Relaxed point defects in Ba2MgMoO6 (Fm-3m)

Each is one defect in a periodic cell, named by the atoms that it adds and removes. Nearby atoms may have rearranged, and its site needn't be the most stable one. Unless it was free, the lattice is the bulk crystal's, which may come from another functional.

O in place of one Ba atom (Ba11Mg6Mo6O37, charge -2), loosely relaxed in r2SCAN:
60
Lattice="8.0982 4.0491 -4.0491 4.0491 -8.0982 -4.0491 -4.0491 -4.0491 -8.0982" pbc="T T T"
Ba 6.019 -6.029 -14.187
O 8.417 -7.021 -13.742
O 6.234 -8.054 -12.256
O 1.925 -8.079 -12.17
O 4.065 -2.117 -12.163
Mg 4.025 -8.128 -12.127
O 4.045 -5.975 -12.141
O 5.979 -4.052 -12.143
Mo 4.054 -4.039 -12.149
O 8.084 -6.08 -11.702
O -0.043 -8.094 -10.223
O 4.049 -4.033 -10.218
O 4.109 -0.261 -10.25
Ba 1.995 -6.088 -10.108
Ba 6.055 -6.063 -10.077
Ba 2.021 -2.054 -10.096
Ba 6.12 -2.017 -10.125
O 4.116 -8.056 -10.045
O 0.033 -4.039 -10.047
O 8.116 -3.954 -9.998
Mo 4.017 -8.135 -8.163
O -1.907 -4.069 -8.182
Mg 0.04 -8.135 -8.104
O 2.141 -8.054 -8.091
O 4.059 -6.157 -8.097
O 0.008 -5.986 -8.116
O 8.109 -5.962 -8.106
O 1.938 -4.062 -8.111
Mo -0.038 -4.009 -8.067
Mg 4.038 -4.03 -8.078
O 6.178 -4.033 -8.107
Mo 8.122 -4.032 -8.097
O 10.041 -4.041 -8.099
O 0.059 -2.12 -8.137
O 8.109 -2.097 -8.065
O 4.034 -1.918 -8.057
O 5.988 -0.089 -8.021
Mo 4.108 0.075 -8.028
O 4.06 -8.101 -6.185
O 0.026 -4.092 -6.185
O 8.097 -4.053 -6.157
Ba 6.055 -6.081 -6.076
Ba 2.057 -6.041 -6.103
Ba 2.033 -2.046 -6.067
Ba 6.052 -2.047 -6.057
O 4.039 -0.034 -6.138
Ba 6.109 2.052 -6.086
O 4.057 -4.028 -5.986
O 8.104 0.023 -5.981
Mg 4.09 -8.076 -4.166
O 4.002 -5.976 -4.129
Mg -0.014 -4.015 -4.084
O 2.112 -4.03 -4.069
O 6.173 0.014 -4.06
Mo 4.095 -4.107 -4.006
O 4.056 -2.117 -4.047
O 0.034 -1.917 -4.03
O 1.943 0.014 -4.045
Mg 4.042 -0.01 -4.028
Ba 2.068 -2.015 -2.055

O in place of one Ba atom (Ba11Mg6Mo6O37, charge -4), loosely relaxed in r2SCAN:
60
Lattice="8.0982 4.0491 -4.0491 4.0491 -8.0982 -4.0491 -4.0491 -4.0491 -8.0982" pbc="T T T"
Ba 6.092 -6.09 -14.164
O 1.915 -8.07 -12.178
O 5.987 -8.106 -12.16
O 4.001 -5.949 -12.188
Mo 4.044 -4.002 -12.197
O 5.964 -4.041 -12.206
O 4.044 -2.086 -12.211
Mg 0.022 -12.101 -12.144
Mg 3.984 -8.142 -12.112
O 7.974 -6.181 -12.096
O 4.051 -4.011 -10.291
O -0.046 -8.082 -10.234
Ba 1.998 -2.029 -10.171
Ba 2.011 -6.098 -10.123
Ba 6.052 -6.041 -10.134
O 0.025 -4.046 -10.134
O 8.089 -4 -10.073
Ba 6.083 -1.779 -10.096
O 4.086 -8.01 -10.019
O 3.93 -0.067 -10.034
O 1.962 -4.096 -8.278
Mg 0.027 -8.115 -8.155
O -0.006 -6.038 -8.214
O -1.905 -4.1 -8.163
O 6.158 -3.964 -8.155
Mo 8.1 -4.019 -8.156
O 0.027 -2.141 -8.181
O 2.15 -8.029 -8.057
Mo 4.077 -8.043 -8.12
O 4.078 -6.051 -8.109
O 8.105 -5.917 -8.147
Mo 0.014 -4.037 -8.138
Mg 4.017 -4.016 -8.128
O 10.015 -3.993 -8.112
O 8.108 -2.066 -8.139
O 3.787 -2.011 -8.114
Mo 3.911 -0.023 -8.101
O 5.664 -0.322 -7.847
Ba 6.108 1.966 -6.398
O 0.249 -4.22 -6.344
O 8.048 -4.021 -6.207
O 4.057 -7.975 -6.117
Ba 2.089 -6.086 -6.137
Ba 6.062 -6.072 -6.058
Ba 1.926 -2.018 -6.083
O 3.814 -0.003 -6.116
O 4.043 -4.041 -5.989
Ba 6.015 -2.072 -6.038
O 8.109 0.022 -6.049
O -1.288 -3.023 -4.934
O 4.006 -5.967 -4.068
Mg 0.094 -4.038 -4.089
O 2.12 -4.039 -4.072
O 4.041 -2.113 -4.064
Mg 4.023 0.023 -4.092
O 6.157 0.041 -4.143
Mo 4.071 -4.089 -4.015
O 1.983 0.209 -4.016
O 0.297 -1.728 -3.893
Ba 2.095 -1.97 -2.023

O in place of one Ba atom (Ba11Mg6Mo6O37, charge -1, atomic moments summing to 0.9 μB), loosely relaxed in r2SCAN:
60
Lattice="8.0982 4.0491 -4.0491 4.0491 -8.0982 -4.0491 -4.0491 -4.0491 -8.0982" pbc="T T T"
Ba 6.07 -6.023 -14.185
O 8.646 -7.072 -13.731
O 6.28 -8.077 -12.251
O 1.923 -8.083 -12.164
O 4.052 -2.099 -12.15
Mg 4.013 -8.14 -12.119
O 4.06 -5.974 -12.14
Mo 4.055 -4.034 -12.147
O 5.976 -4.027 -12.14
O 8.032 -6.085 -11.88
O 4.058 -0.112 -10.286
O -0.043 -8.082 -10.226
O 4.048 -4.018 -10.213
O 4.12 -8.065 -10.055
Ba 1.995 -6.073 -10.099
Ba 6.025 -6.037 -10.065
Ba 1.997 -2.073 -10.109
Ba 6.122 -2.026 -10.137
O 0.021 -4.035 -10.036
O 8.118 -4.01 -10.021
Mo 4.007 -8.144 -8.18
O -1.919 -4.064 -8.167
Mg 0.034 -8.084 -8.12
O 2.133 -8.064 -8.105
O 4.049 -6.163 -8.113
O -0.002 -5.976 -8.108
O 8.11 -5.968 -8.11
Mg 4.029 -4.062 -8.073
Mo -0.049 -3.994 -8.056
O 1.934 -4.039 -8.097
O 6.176 -4.03 -8.105
Mo 8.115 -4.04 -8.099
O 10.034 -4.038 -8.107
O 0.051 -2.114 -8.128
O 8.106 -2.112 -8.081
O 4.055 -1.905 -8.071
O 5.99 -0.101 -7.947
Mo 4.121 -0.017 -7.928
O 4.045 -8.098 -6.2
O -0.001 -4.083 -6.175
O 8.108 -4.05 -6.16
Ba 6.054 -6.088 -6.088
Ba 2.043 -6.029 -6.114
O 4.034 -0.003 -6.113
Ba 6.122 2.072 -6.084
O 4.064 -4.026 -5.988
Ba 1.995 -2.092 -6.024
Ba 6.091 -2.085 -6.016
O 8.111 0.015 -5.971
Mg 4.076 -8.062 -4.214
O 4.003 -5.972 -4.125
Mg -0.009 -4.024 -4.071
O 2.106 -4.043 -4.061
O 4.06 -2.115 -4.055
O 1.935 0.008 -4.061
O 6.175 0.013 -4.067
Mo 4.093 -4.102 -4.006
O 0.017 -1.924 -4.036
Mg 4.033 -0.015 -3.989
Ba 2.058 -2.01 -2.066

O in place of one Ba atom (Ba11Mg6Mo6O37, charge -3, atomic moments summing to 0.9 μB), loosely relaxed in r2SCAN:
60
Lattice="8.0982 4.0491 -4.0491 4.0491 -8.0982 -4.0491 -4.0491 -4.0491 -8.0982" pbc="T T T"
Ba 6.077 -6.068 -14.197
O 1.912 -8.06 -12.184
O 6.056 -8.116 -12.168
O 4.016 -5.964 -12.198
Mo 4.035 -4.033 -12.208
O 5.961 -4.046 -12.21
O 4.038 -2.104 -12.199
Mg 3.999 -8.134 -12.122
O 7.985 -6.2 -12.128
O 4.046 -4.034 -10.283
O -0.044 -8.074 -10.238
Ba 1.994 -2.042 -10.155
Ba 6.054 -1.958 -10.168
Ba 1.993 -6.087 -10.134
Ba 6.071 -6.057 -10.145
O 0.009 -4.042 -10.086
O 8.088 -4.022 -10.075
O 3.94 -0.043 -10.053
O 4.083 -7.998 -10.03
Mg 0.043 -8.125 -8.163
O -0.013 -6.021 -8.174
O 1.925 -4.104 -8.198
O 0.018 -2.142 -8.152
Mo 3.973 -0.008 -8.154
O 2.16 -8.01 -8.064
Mo 4.066 -8.044 -8.14
O 4.075 -6.073 -8.112
O 8.119 -5.93 -8.145
O -1.919 -4.097 -8.146
Mo -0.02 -4.027 -8.096
Mg 4.011 -4.028 -8.122
O 6.162 -3.99 -8.149
Mo 8.101 -4.02 -8.142
O 10.023 -4.008 -8.122
O 8.111 -2.089 -8.14
O 3.8 -2.008 -8.134
O 5.74 -0.405 -8.017
O 0.137 -4.185 -6.262
Ba 6.09 2.019 -6.259
O 8.069 -4.039 -6.203
O 3.941 -0.013 -6.17
O 4.067 -7.999 -6.146
Ba 2.065 -6.066 -6.122
Ba 6.058 -6.064 -6.065
Ba 6.011 -2.062 -6.061
Ba 1.988 -2.01 -6.097
O 4.035 -4.034 -5.994
O 8.078 0.024 -6.045
O -1.386 -2.74 -4.673
Mg 4.071 -8.053 -4.059
O 4.01 -5.963 -4.078
Mg 0.027 -4.011 -4.134
O 2.107 -4.043 -4.074
O 4.027 -2.106 -4.069
Mg 4.025 0.023 -4.089
O 6.155 0.022 -4.115
Mo 4.07 -4.086 -4.023
O 0.357 -1.728 -3.952
O 1.992 0.225 -4.048
Ba 2.088 -1.975 -2.033

O in place of one Ba atom (Ba11Mg6Mo6O37, charge +1, atomic moments summing to 0.9 μB), loosely relaxed in r2SCAN:
60
Lattice="8.0982 4.0491 -4.0491 4.0491 -8.0982 -4.0491 -4.0491 -4.0491 -8.0982" pbc="T T T"
Ba 5.994 -6.124 -14.23
O 8.32 -5.924 -12.445
O 1.91 -8.098 -12.207
O 6.25 -8.012 -12.153
O 4.054 -5.992 -12.161
Mo 4.075 -4.055 -12.17
O 6.016 -4.079 -12.179
O 4.078 -2.134 -12.153
Mg 4.011 -8.134 -12.11
O 4.076 -4.05 -10.247
Ba 1.991 -2.088 -10.17
Ba 6.133 -2.01 -10.178
Ba 2.041 -6.056 -10.104
Ba 6.052 -6.109 -10.09
O 0.228 -8.39 -9.977
O 4.068 -8.079 -10.022
O 8.095 -4.09 -10.032
O 0.02 -4.041 -10.038
O 4.023 -0.076 -10.015
O 0.693 -9.671 -9.674
Mg 4.048 -4.14 -8.183
Mo 4.101 -0.23 -8.166
Mo 4.005 -8.153 -8.143
O 4.102 -6.175 -8.107
O -0.002 -5.979 -8.132
O 8.11 -5.986 -8.106
O -1.891 -4.057 -8.11
O 1.963 -4.055 -8.118
Mo 8.096 -4.07 -8.089
O 10.029 -4.051 -8.098
Mg -3.996 -4.023 -8.095
Mo -0.02 -3.971 -8.061
O 6.178 -4.04 -8.099
O 0.08 -2.106 -8.131
O 8.103 -2.122 -8.118
O 4.043 -2.023 -8.084
O 5.954 -0.059 -8.103
O 2.143 -8.02 -8.006
Mg 0.002 -7.926 -7.943
O 4.079 0.098 -6.261
O 4.103 -8.104 -6.161
O 0.09 -4.088 -6.18
O 8.095 -4.061 -6.164
Ba 6.104 -6.17 -6.121
Ba 2.022 -6.089 -6.113
O 4.046 -4.022 -6.074
Ba 1.948 -2.007 -6.058
Ba 6.155 -2.016 -6.069
Ba 6.131 2.03 -6.079
O 8.109 -0.009 -6.003
Mo 4.115 -4.109 -4.28
O 4.024 -5.955 -4.119
Mg -0.023 -4.016 -4.097
O 1.965 -0.036 -4.083
O 6.186 -0.013 -4.08
O 2.21 -4.041 -3.961
O 4.087 -2.201 -3.964
O 0.019 -1.931 -4.027
Mg 4.053 -0.012 -4.039
Ba 2.027 -1.973 -2.047

O in place of one Mg atom (Ba12Mg5Mo6O37, charge +2), loosely relaxed in r2SCAN:
60
Lattice="8.0982 4.0491 -4.0491 4.0491 -8.0982 -4.0491 -4.0491 -4.0491 -8.0982" pbc="T T T"
Ba 6.191 -6.14 -14.269
Mg 4.047 -8.202 -12.253
O 1.962 -8.049 -12.175
O 4.081 -6.092 -12.173
Mo 4.056 -4.312 -12.187
O 3.963 -1.729 -12.229
O 6.147 -8.1 -12.11
O 8.074 -6.144 -12.107
O 5.916 -3.975 -12.149
O 4.066 -4.012 -10.307
Ba 1.93 -10.221 -10.204
O 0.028 -8.057 -10.194
Ba 6.119 -6.14 -10.164
Ba 6.011 -1.913 -10.209
O 4.024 -8.106 -10.122
Ba 1.925 -6.056 -10.117
Ba 2.037 -2.037 -10.117
O 8.091 -4.06 -9.986
O 0.047 -4.032 -10.042
O 4.049 0.005 -9.89
Mo 4.002 -8.131 -8.342
O 10.384 -4.117 -8.174
Mg 0.002 -8.087 -8.109
O 2.153 -8.111 -8.061
O 4.033 -6.243 -8.06
O 0.052 -5.998 -8.074
O 8.094 -5.938 -8.105
O -1.792 -4.063 -8.099
Mo 0.03 -4.056 -8.093
O 1.981 -4.064 -8.114
O 6.048 -4.064 -8.11
Mo 7.828 -4.072 -8.126
Mg 3.967 -4.05 -8.082
O 8.147 -2.205 -8.1
O 0.043 -2.118 -8.102
O 4.052 -1.939 -8.063
Mo 4.032 -0.013 -8.076
O 5.992 -0.015 -8.043
O 8.161 -4.063 -6.262
Ba 2.037 -6.055 -6.06
O 0.046 -4.04 -6.147
Ba 2.066 -2.077 -6.089
Ba 5.969 -2.011 -6.075
O 4.02 0.018 -6.093
Ba 6.015 1.969 -6.128
Ba 5.986 -6.169 -5.964
O 4.055 -4.014 -5.985
O 8.119 0.01 -5.944
O 3.991 -8.164 -5.819
O 7.764 3.709 -4.377
Mg 0.012 -4.046 -4.062
O 6.252 0.034 -4.068
O 4.059 -5.838 -4.036
O 2.116 -3.998 -4.023
Mo 4.051 -4.016 -4.045
O 4.063 -2.051 -4.034
O -0.022 -1.885 -4.022
O 1.825 0.007 -3.972
Mg 4.03 0 -4.023
Ba 2.053 -2.012 -2.023

O in place of one Mg atom (Ba12Mg5Mo6O37, charge -2), loosely relaxed in r2SCAN:
60
Lattice="8.0982 4.0491 -4.0491 4.0491 -8.0982 -4.0491 -4.0491 -4.0491 -8.0982" pbc="T T T"
Ba 6.139 -6.121 -14.244
O 4.08 -2.27 -12.596
O 4.059 -6.073 -12.152
Mo 4.071 -4.215 -12.201
O 5.994 -4.123 -12.169
O 1.929 -8.056 -12.142
Mg 4.05 -8.125 -12.147
O 6.168 -8.064 -12.102
Mg 8.083 -4.037 -12.134
O 8.105 -6.093 -12.014
O 4.035 -1.284 -11.537
O 4.064 -3.964 -10.316
Ba 2.004 -10.141 -10.159
O -0.008 -8.049 -10.2
O 4.033 -8.092 -10.079
Ba 2.006 -6.069 -10.113
Ba 6.092 -6.072 -10.095
Ba 2.022 -1.97 -10.128
Ba 6.065 -1.952 -10.137
O 0.074 -4.023 -10.049
O 8.019 -4 -10.032
O 4.082 0.231 -9.841
O 4.034 -6.131 -8.179
O 2.093 -8.087 -8.14
Mo 4.034 -8.091 -8.124
O 0.048 -5.971 -8.087
O 8.052 -5.965 -8.08
O -1.761 -3.966 -8.145
Mo 0.047 -4.032 -8.092
O 2.004 -4.016 -8.124
Mg 4.042 -4.014 -8.114
O 6.08 -4.025 -8.109
Mo 8.041 -4.022 -8.092
O 9.853 -3.958 -8.13
O 0.069 -2.081 -8.085
O 8.015 -2.075 -8.084
O 4.058 -1.881 -8.093
Mo 4.063 0.058 -8.05
O 6.007 0.047 -8.026
O 4.032 -8.037 -6.305
O 0.062 -4.044 -6.156
O 8.03 -4.041 -6.15
Ba 2.032 -1.995 -6.071
Ba 6.036 -2.024 -6.094
O 4.058 0.04 -6.094
Ba 2.07 -6.102 -6.033
Ba 6.014 -6.106 -6.034
O 4.034 -3.992 -5.988
O 8.125 -0.102 -6.007
Ba 6.058 2.097 -6.048
O 4.042 -5.837 -4.054
O -0.007 -1.926 -4.074
O 6.189 -0.052 -4.065
O 1.93 0.015 -4.074
Mg 0 -4.036 -4.043
O 2.101 -3.993 -4.039
Mo 4.04 -4.009 -4.045
O 4.045 -2.056 -4.046
Mg 4.068 0.021 -4.041
Ba 2.059 -1.957 -2.025

O in place of one Mg atom (Ba12Mg5Mo6O37, charge -4), loosely relaxed in r2SCAN:
60
Lattice="8.0982 4.0491 -4.0491 4.0491 -8.0982 -4.0491 -4.0491 -4.0491 -8.0982" pbc="T T T"
Ba 6.11 -6.093 -14.175
Mg 4.064 -8.099 -12.16
O 4.08 -6.083 -12.162
O 6.097 -4.217 -12.165
Mo 4.106 -4.12 -12.158
O 4.424 -2.319 -12.17
O 1.947 -8.073 -12.132
O 6.169 -8.083 -12.13
O 8.143 -6.119 -12.073
Mg 8.105 -4.052 -12.13
Ba 2 -10.156 -10.159
O 0.02 -8.049 -10.197
Ba 2.055 -6.047 -10.154
O 4.067 -4.098 -10.217
O 4.053 -8.106 -10.09
Ba 6.102 -6.062 -10.113
Ba 2.065 -1.978 -10.14
Ba 6.037 -1.966 -10.125
O 0.053 -4.028 -10.039
O 8.043 -4 -10.034
O 4.147 0.108 -9.873
O 4.027 -6.148 -8.157
O 2.11 -8.091 -8.132
Mo 4.049 -8.093 -8.137
O 0.051 -5.981 -8.094
O 8.1 -5.979 -8.085
O -1.78 -4.012 -8.1
Mo 0.046 -4.04 -8.091
O 1.994 -4.047 -8.094
Mg 4.044 -4.031 -8.107
O 6.045 -4.04 -8.086
Mo 8.014 -4.006 -8.092
O 9.808 -3.716 -8.065
O 0.051 -2.095 -8.091
O 7.926 -2.02 -8.104
O 4.057 -1.929 -8.078
Mo 4.075 0.03 -8.063
Mg 8.095 0 -8.081
O 6.03 0.032 -8.033
O 4.132 -8.037 -6.328
O 0.068 -4.04 -6.151
Ba 6.044 -6.085 -6.058
O 8.008 -4.064 -6.143
Ba 2.05 -1.994 -6.077
Ba 6.09 -1.999 -6.064
O 4.072 0.009 -6.109
Ba 2.07 -6.101 -6.021
O 4.036 -3.995 -5.978
O 8.137 -0.046 -6.004
Ba 6.1 2.046 -6.044
O 4.053 -5.847 -4.055
O 0 -1.935 -4.087
O 1.956 0.004 -4.111
O 6.184 0.022 -4.059
O 2.103 -3.993 -4.028
Mo 4.056 -4.011 -4.038
O 4.055 -2.045 -4.031
Mg 4.087 0.038 -4.049
O 7.152 3.058 -4.049
Ba 2.025 -1.989 -2.003

O in place of one Mg atom (Ba12Mg5Mo6O37, charge +1, atomic moments summing to 0.9 μB), loosely relaxed in r2SCAN:
60
Lattice="8.0982 4.0491 -4.0491 4.0491 -8.0982 -4.0491 -4.0491 -4.0491 -8.0982" pbc="T T T"
Ba 6.195 -6.11 -14.236
Mg 4.032 -8.206 -12.154
O 1.939 -8.059 -12.184
O 4.077 -6.074 -12.195
Mo 4.049 -4.299 -12.169
O 6.164 -8.102 -12.128
O 8.071 -6.137 -12.086
O 5.914 -3.964 -12.137
O 3.917 -1.735 -12.12
O 4.058 -3.987 -10.308
Ba 1.986 -10.155 -10.175
O -0.026 -8.059 -10.21
Ba 6.035 -1.92 -10.173
O 4.035 -8.093 -10.114
Ba 6.074 -6.175 -10.125
Ba 1.968 -6.119 -10.088
O 0.042 -4.053 -10.048
Ba 1.993 -2.071 -10.047
O 8.138 -4.051 -9.945
O 4.097 0.035 -9.868
O 2.095 -8.109 -8.163
Mo 4.026 -8.11 -8.177
O 4.048 -6.143 -8.191
Mg 0.01 -8.09 -8.12
O 0.032 -6.013 -8.08
O 8.113 -5.929 -8.084
O 10.401 -4.183 -8.078
O -1.812 -4.089 -8.111
Mo 0.014 -4.082 -8.09
O 1.963 -4.065 -8.113
Mg 3.958 -4.065 -8.087
Mo 7.831 -4.075 -8.088
O 6.056 -4.044 -8.106
O 8.172 -2.209 -8.068
O 0.018 -2.14 -8.109
O 4.052 -1.94 -8.069
Mo 4.044 -0.008 -8.059
O 6.015 -0.026 -8.032
O 4.029 -8.085 -6.355
O 0.033 -4.085 -6.161
O 8.144 -4.065 -6.226
Ba 6.061 2.014 -6.161
Ba 2.077 -6.086 -6.082
Ba 2.017 -2.036 -6.071
Ba 5.966 -2.012 -6.069
O 4.071 0.024 -6.106
Ba 5.96 -6.199 -5.978
O 4.044 -4.022 -5.993
O 8.123 0.062 -5.925
Mg 0.017 -4.03 -4.073
Mo 4.035 -4.029 -4.051
O -0.01 -1.936 -4.12
O 1.93 0.02 -4.103
O 6.245 0.036 -4.066
O 7.695 3.651 -4.092
O 4.039 -5.856 -4.044
O 2.101 -4.01 -4.044
O 4.061 -2.067 -4.044
Mg 4.028 -0.007 -4.037
Ba 2.018 -1.973 -2.051

O in place of one Mg atom (Ba12Mg5Mo6O37, charge -1, atomic moments summing to 0.9 μB), loosely relaxed in r2SCAN:
60
Lattice="8.0982 4.0491 -4.0491 4.0491 -8.0982 -4.0491 -4.0491 -4.0491 -8.0982" pbc="T T T"
Ba 6.166 -6.132 -14.259
Mo 4.07 -4.267 -12.189
O 5.947 -4.023 -12.167
Mg 4.042 -8.153 -12.137
O 1.936 -8.05 -12.141
O 6.158 -8.073 -12.114
O 4.067 -6.072 -12.13
O 8.06 -6.091 -12.042
O 4.044 -1.16 -11.71
O 4.062 -3.926 -10.324
Ba 1.998 -10.133 -10.16
O -0.02 -8.039 -10.2
O 4.037 -8.097 -10.08
Ba 2.005 -6.092 -10.087
Ba 6.091 -6.091 -10.067
Ba 1.993 -1.988 -10.095
Ba 6.105 -1.97 -10.091
O 0.075 -4.035 -10.045
O 8.023 -4.01 -10.022
O 4.087 0.183 -9.841
O 4.037 -6.132 -8.176
Mg -0.012 -8.078 -8.094
O 2.094 -8.094 -8.141
Mo 4.035 -8.093 -8.124
O 0.054 -5.983 -8.083
O 8.04 -5.969 -8.068
Mo 0.045 -4.052 -8.079
O -1.768 -4.043 -8.113
O 2.002 -4.03 -8.116
Mg 4.041 -4.029 -8.093
O 6.088 -4.026 -8.103
Mo 8.047 -4.036 -8.075
O 9.863 -4.036 -8.094
O 0.051 -2.104 -8.098
O 8.043 -2.083 -8.073
O 4.048 -1.891 -8.092
Mo 4.044 0.043 -8.053
O 5.998 0.044 -8.03
O 4.032 -8.041 -6.311
O 0.062 -4.043 -6.153
O 8.029 -4.026 -6.139
Ba 2.039 -1.998 -6.066
Ba 6.009 -2.03 -6.107
O 4.065 0.052 -6.097
Ba 6.023 2.101 -6.111
Ba 2.064 -6.104 -6.028
Ba 6.023 -6.119 -6.027
O 4.039 -4.003 -5.981
O 8.126 -0.074 -5.972
O 8.112 1.911 -4.517
O -0.01 -1.928 -4.073
O 1.931 0.015 -4.077
O 6.234 0.029 -4.072
O 4.052 -5.839 -4.05
Mg 0.005 -4.028 -4.039
O 2.11 -3.989 -4.033
Mo 4.053 -4.016 -4.048
O 4.077 -2.047 -4.046
Mg 4.058 0.028 -4.043
Ba 2.081 -1.947 -2.083

O in place of one Mg atom (Ba12Mg5Mo6O37, charge -3, atomic moments summing to 0.9 μB), loosely relaxed in r2SCAN:
60
Lattice="8.0982 4.0491 -4.0491 4.0491 -8.0982 -4.0491 -4.0491 -4.0491 -8.0982" pbc="T T T"
Ba 6.106 -6.092 -14.18
Mg 4.061 -8.097 -12.155
O 4.084 -6.059 -12.154
O 6.072 -4.171 -12.155
Mo 4.094 -4.108 -12.161
O 4.367 -2.276 -12.186
O 1.94 -8.061 -12.13
O 6.181 -8.085 -12.128
O 8.13 -6.128 -12.085
Mg 8.104 -4.045 -12.133
Ba 2.006 -10.153 -10.164
O 0.008 -8.043 -10.196
O 4.066 -4.078 -10.218
O 4.057 -8.099 -10.09
Ba 6.094 -6.06 -10.122
Ba 2.047 -6.048 -10.143
Ba 2.05 -1.992 -10.12
Ba 6.034 -1.977 -10.146
O 0.058 -4.032 -10.036
O 8.057 -4.016 -10.03
O 4.141 0.093 -9.877
O 4.039 -6.148 -8.163
O 2.116 -8.094 -8.139
Mo 4.053 -8.092 -8.137
O 0.061 -5.981 -8.083
O 8.094 -5.966 -8.08
O -1.778 -4.022 -8.101
Mo 0.048 -4.046 -8.085
O 1.997 -4.04 -8.092
Mg 4.048 -4.036 -8.105
O 6.071 -4.03 -8.091
Mo 8.021 -4.019 -8.089
O 9.835 -3.76 -8.05
O 0.051 -2.098 -8.091
O 7.95 -2.043 -8.111
O 4.06 -1.916 -8.067
Mo 4.073 0.029 -8.069
Mg 8.098 -0.001 -8.088
O 6.018 0.028 -8.037
O 4.122 -8.042 -6.329
O 0.064 -4.045 -6.152
O 8.008 -4.059 -6.14
Ba 2.041 -1.998 -6.075
Ba 6.091 -2.003 -6.064
O 4.076 0.022 -6.111
Ba 6.097 2.045 -6.071
Ba 2.076 -6.117 -6.021
Ba 6.038 -6.101 -6.041
O 4.043 -4.003 -5.977
O 8.138 -0.049 -6.003
O 0.004 -1.934 -4.088
O 1.957 0.005 -4.112
O 6.193 0.024 -4.059
O 4.064 -5.842 -4.036
O 2.111 -3.996 -4.037
Mo 4.051 -4.013 -4.035
O 4.058 -2.054 -4.041
Mg 4.079 0.034 -4.049
O 7.161 3.048 -4.045
Ba 2.024 -1.976 -2.001

O in place of one Mo atom (Ba12Mg6Mo5O37, charge -2), loosely relaxed in r2SCAN:
60
Lattice="8.0982 4.0491 -4.0491 4.0491 -8.0982 -4.0491 -4.0491 -4.0491 -8.0982" pbc="T T T"
Ba 6.051 -6.056 -14.176
Mg 3.988 -8.149 -12.294
O 8.083 -6.162 -12.159
O 5.951 -4.068 -12.151
Mg 7.946 -4.055 -12.168
O 1.938 -8.129 -12.127
O 6.145 -8.099 -12.11
O 4.034 -6.016 -12.133
Mo 4.051 -4.039 -12.128
O 4.044 -2.15 -12.091
Mg 4.023 -0.012 -12.089
Ba 1.946 -10.188 -10.231
O -0.013 -8.084 -10.177
O 4.039 -3.992 -10.242
O 8.139 -4.064 -10.069
Ba 2.005 -2.008 -10.095
Ba 6.106 -2.028 -10.134
O 3.907 -8.256 -9.972
Ba 2.104 -6.075 -10.026
O 0.073 -4.047 -9.984
O 4.026 -0.007 -10.023
Ba 5.922 -6.218 -9.92
O 3.682 -8.513 -8.47
O 2.175 -8.263 -8.251
O 0.049 -5.999 -8.076
O 8.158 -5.964 -8.117
O 3.99 -5.874 -8.148
Mo 8.107 -4.076 -8.128
Mo 0.03 -4.038 -8.077
Mg 4.038 -3.972 -8.083
O 6.201 -3.991 -8.129
O 1.919 -3.949 -8.057
O -0.029 -2.106 -8.093
O 8.127 -2.13 -8.114
O 4.057 -1.91 -8.099
Mg 8.121 -0.151 -8.135
Mo 4.057 0.031 -8.07
O 6.002 0.007 -8.145
O -1.899 -4.077 -8.04
O 10.005 -4.036 -8.01
Ba 5.848 -6.301 -6.284
Ba 2.224 -6.189 -6.193
O 8.061 -4.059 -6.188
O 4.155 0.001 -6.206
O 0.025 -4.04 -6.136
Ba 6.096 -2.044 -6.072
Ba 6.162 2.107 -6.071
Ba 2.043 -1.954 -5.995
O 8.09 0.026 -6.015
O 3.977 -8.17 -5.892
O 4.054 -3.977 -5.928
O -0.163 -1.806 -4.22
O 2.231 -0.071 -4.126
O 6.181 -0.005 -4.061
O 4.009 -5.941 -3.995
O 2.1 -3.968 -4.028
Mo 4.06 -4.015 -4.023
O 4.162 -2.127 -4.007
Mg 4.135 -0.017 -4.037
Ba 1.921 -1.815 -2.14

O in place of one Mo atom (Ba12Mg6Mo5O37, charge -4), loosely relaxed in r2SCAN:
60
Lattice="8.0982 4.0491 -4.0491 4.0491 -8.0982 -4.0491 -4.0491 -4.0491 -8.0982" pbc="T T T"
Ba 6.057 -6.054 -14.202
Mg 3.992 -8.124 -12.277
O 6.191 -8.135 -12.267
O 1.889 -8.116 -12.242
O 4.028 -5.934 -12.245
O 7.983 -6.178 -12.126
Mg 7.992 -4.054 -12.129
Mo 4.022 -4.027 -12.141
O 5.952 -4.041 -12.141
O 4.063 -2.105 -12.084
Mg 4.082 0.04 -12.014
O 4.069 -8.111 -10.388
O -0.086 -8.059 -10.211
O 4.028 -4.007 -10.24
Ba 1.999 -2.036 -10.137
Ba 6.081 -1.984 -10.099
Ba 2.163 -9.899 -10.036
Ba 5.828 -6.235 -9.997
O -0.026 -4.079 -10.047
O 8.004 -4.05 -9.989
O 4.102 0.027 -10.015
Ba 2.212 -6.312 -9.891
O -0.036 -2.135 -8.219
O 1.805 -8.161 -8.075
O -0.069 -5.961 -8.076
O 8.023 -6.006 -8.083
O 4.093 -5.861 -8.086
Mo 8.052 -4.077 -8.11
Mo -0.019 -4.036 -8.107
O 1.899 -3.987 -8.126
Mg 4.027 -3.953 -8.08
O 6.154 -3.933 -8.056
O 8.113 -2.105 -8.092
O 4.07 -1.905 -8.114
Mo 4.054 0.063 -8.086
O 6.009 0.057 -8.091
O 9.968 -4.077 -7.997
O -1.923 -4.032 -8.022
Ba 2.197 -6.232 -6.253
Ba 5.845 -6.202 -6.185
O 0.02 -4.031 -6.168
O 8.044 -4.043 -6.171
Ba 1.934 -1.962 -6.158
O 4.046 -0.018 -6.169
Ba 6.229 2.263 -6.211
Ba 6.063 -2.008 -6.067
O 3.983 -3.953 -5.967
O 8.107 0.069 -6.004
O 3.99 -8.028 -5.803
O 0.16 -2.037 -4.211
O 2.052 -0.188 -4.195
Mg 0.071 -4.116 -4.071
O 2.111 -4.06 -4.056
O 6.164 0.048 -4.079
O 4.049 -5.935 -3.953
Mo 4.027 -4.016 -4.05
O 4.109 -2.104 -4.017
Mg 4.134 -0.053 -4.021
O 0.677 -0.682 -3.69
Ba 2.032 -1.998 -1.966
